Relaxed surfaces of RhBi2 (P31m)

Miller indices refer to the conventional cell with roughly a = 6.7 Å, c = 6.1 Å. A slab's termination, or an adsorbate's site, needn't be the most stable one. Unless it was free, the lattice is the bulk crystal's, which may come from another functional.

A (0001) slab (18 Bi and 9 Rh atoms), relaxed in r2SCAN with the first 9 atoms held:
27
Lattice="6.6643 0 0 -3.3322 5.7715 0 0 0 30.1862" pbc="T T F"
Bi 0 0 13.306
Bi 3.332 1.924 14.129
Bi 0 3.848 14.129
Rh 1.72 0 15.339
Rh -0.86 1.49 15.339
Rh 2.472 4.282 15.339
Bi 4.125 0 16.88
Bi 1.269 2.199 16.88
Bi -2.063 3.573 16.88
Bi 0 0 7.198
Bi 3.332 1.924 8.085
Bi 0 3.848 8.085
Rh 1.704 0 9.247
Rh -0.852 1.476 9.247
Rh 2.48 4.295 9.247
Bi 4.121 0 10.786
Bi 1.272 2.203 10.786
Bi -2.06 3.569 10.786
Bi 0 0 19.379
Bi 3.332 1.924 20.243
Bi 0 3.848 20.243
Rh 1.698 0 21.437
Rh -0.849 1.471 21.437
Rh 2.483 4.301 21.437
Bi 4.11 0 22.951
Bi 1.277 2.212 22.951
Bi -2.055 3.559 22.951
